Relaxed point defects in Ca3Mg2Cu2P4 (P-3m1)

Each is one defect in a periodic cell, named by the atoms that it adds and removes. Nearby atoms may have rearranged, and its site needn't be the most stable one. Unless it was free, the lattice is the bulk crystal's, which may come from another functional.

One interstitial Co atom (Ca48CoCu32Mg32P64, charge -1), relaxed in r2SCAN:
177
Lattice="0 0 14.8267 16.417 0 0 8.2085 14.2175 0" pbc="T T T"
Cu 2.069 1.193 1.921
Cu 6.158 1.182 1.949
Cu 10.264 1.182 1.949
Cu 14.352 1.193 1.919
P 4.111 2.375 1.932
P 8.208 2.37 1.937
P 12.304 2.375 1.932
P 16.416 2.39 1.886
Cu 4.105 4.739 1.948
Cu 12.317 4.739 1.948
Cu 16.42 4.748 1.934
P 6.156 5.924 1.937
P 10.26 5.924 1.936
P 14.363 5.926 1.938
P 18.47 5.926 1.937
Cu 6.158 8.294 1.949
Cu 10.265 8.294 1.949
Cu 14.366 8.292 1.944
Cu 18.473 8.292 1.944
P 8.208 9.47 1.933
P 12.313 9.477 1.938
P 16.416 9.479 1.933
P 20.52 9.477 1.938
Cu 8.211 11.831 1.921
Cu 12.322 11.844 1.935
Cu 16.42 11.849 1.944
Cu 20.517 11.843 1.935
P 10.276 13.024 1.884
P 14.366 13.033 1.937
P 18.466 13.033 1.937
P 22.555 13.024 1.883
Cu 8.212 4.738 1.954
Ca 16.416 0.003 3.654
Ca 4.078 0.003 3.889
Ca 8.208 0.005 3.879
Ca 12.34 0.002 3.889
Ca 2.04 3.533 3.889
Ca 14.377 3.533 3.888
Ca 6.148 3.552 3.886
Ca 10.269 3.552 3.886
Ca 4.107 7.109 3.88
Ca 8.209 7.12 3.886
Ca 12.311 7.11 3.88
Ca 16.417 7.114 3.874
Ca 6.17 10.688 3.887
Ca 10.248 10.689 3.887
Ca 14.368 10.663 3.873
Ca 18.466 10.663 3.873
P 1.972 1.135 5.665
P 14.443 1.134 5.667
P 6.138 1.198 5.67
P 10.279 1.198 5.669
P 4.103 4.722 5.67
P 8.208 4.741 5.666
P 12.314 4.722 5.67
P 16.416 4.78 5.662
P 6.175 8.307 5.67
P 10.243 8.307 5.67
P 14.365 8.295 5.669
P 18.468 8.295 5.669
P 12.35 11.829 5.662
P 20.484 11.828 5.663
P 8.207 11.943 5.666
P 16.417 11.851 5.669
Co 8.211 14.211 6.137
Mg 4.019 2.325 6.48
Mg 12.396 2.325 6.481
Mg 8.208 2.368 6.466
Mg 16.417 2.476 6.512
Mg 6.153 5.929 6.466
Mg 10.264 5.929 6.466
Mg 14.351 5.926 6.472
Mg 18.483 5.925 6.472
Mg 12.305 9.469 6.472
Mg 16.417 9.481 6.471
Mg 20.529 9.467 6.472
Mg 8.209 9.579 6.482
Mg 10.355 12.981 6.514
Mg 14.372 13.049 6.472
Mg 18.462 13.049 6.472
Mg 22.479 12.98 6.514
Mg 1.942 1.124 8.31
Mg 14.469 1.123 8.311
Mg 6.131 1.207 8.332
Mg 10.281 1.207 8.332
Mg 4.106 4.714 8.332
Mg 8.207 4.742 8.331
Mg 12.306 4.714 8.332
Mg 6.182 8.308 8.332
Mg 10.231 8.308 8.332
Mg 14.362 8.297 8.336
Mg 18.468 8.297 8.337
Mg 16.415 11.851 8.337
Mg 8.207 11.979 8.31
Mg 16.414 4.775 8.366
Mg 12.342 11.834 8.368
Mg 20.488 11.834 8.367
P 4.056 2.348 9.134
P 12.355 2.348 9.134
P 8.207 2.372 9.133
P 6.153 5.929 9.132
P 10.26 5.929 9.132
P 14.348 5.933 9.141
P 18.481 5.932 9.141
P 8.206 9.535 9.135
P 12.308 9.467 9.141
P 16.415 9.482 9.141
P 20.523 9.467 9.141
P 14.375 13.048 9.141
P 18.455 13.047 9.141
P 16.414 2.423 9.212
P 10.305 13.01 9.215
P 22.525 13.01 9.215
Ca 4.101 0.012 10.932
Ca 8.207 0.01 10.93
Ca 12.312 0.011 10.931
Ca 2.054 3.554 10.931
Ca 6.141 3.552 10.922
Ca 10.271 3.552 10.921
Ca 14.358 3.554 10.931
Ca 4.107 7.11 10.929
Ca 8.207 7.128 10.921
Ca 12.306 7.11 10.929
Ca 16.414 7.112 10.937
Ca 6.161 10.665 10.931
Ca 10.252 10.665 10.931
Ca 14.362 10.668 10.938
Ca 18.468 10.668 10.938
Ca 16.415 0.004 10.952
P 2.056 1.194 12.879
P 6.16 1.193 12.875
P 10.256 1.193 12.875
P 14.36 1.194 12.879
Cu 4.104 2.38 12.868
Cu 8.205 2.381 12.86
Cu 12.306 2.379 12.867
Cu 16.413 2.384 12.86
P 4.107 4.748 12.874
P 8.208 4.745 12.865
P 12.309 4.748 12.874
P 16.416 4.756 12.884
Cu 6.156 5.93 12.86
Cu 10.253 5.929 12.861
Cu 14.359 5.934 12.865
Cu 18.467 5.934 12.865
P 6.155 8.295 12.875
P 10.261 8.295 12.875
P 14.365 8.3 12.873
P 18.468 8.3 12.874
Cu 8.205 9.482 12.867
Cu 12.309 9.483 12.865
Cu 16.413 9.486 12.867
Cu 20.516 9.483 12.865
P 8.208 11.849 12.879
P 12.321 11.849 12.885
P 20.512 11.849 12.885
P 16.417 11.854 12.874
Cu 10.262 13.038 12.859
Cu 14.364 13.042 12.866
Cu 18.462 13.041 12.865
Cu 22.563 13.037 12.86
Ca 4.107 0.002 14.812
Ca 8.208 0.005 14.821
Ca 12.307 0.002 14.812
Ca 16.416 0.004 14.792
Ca 6.159 3.559 14.82
Ca 10.257 3.559 14.819
Ca 14.363 3.562 14.812
Ca 18.469 3.562 14.812
Ca 4.105 7.111 14.821
Ca 8.208 7.108 14.819
Ca 12.311 7.112 14.821
Ca 16.416 7.112 14.82
Ca 10.263 10.664 14.812
Ca 14.364 10.667 14.82
Ca 18.469 10.667 14.82
Ca 22.57 10.663 14.812
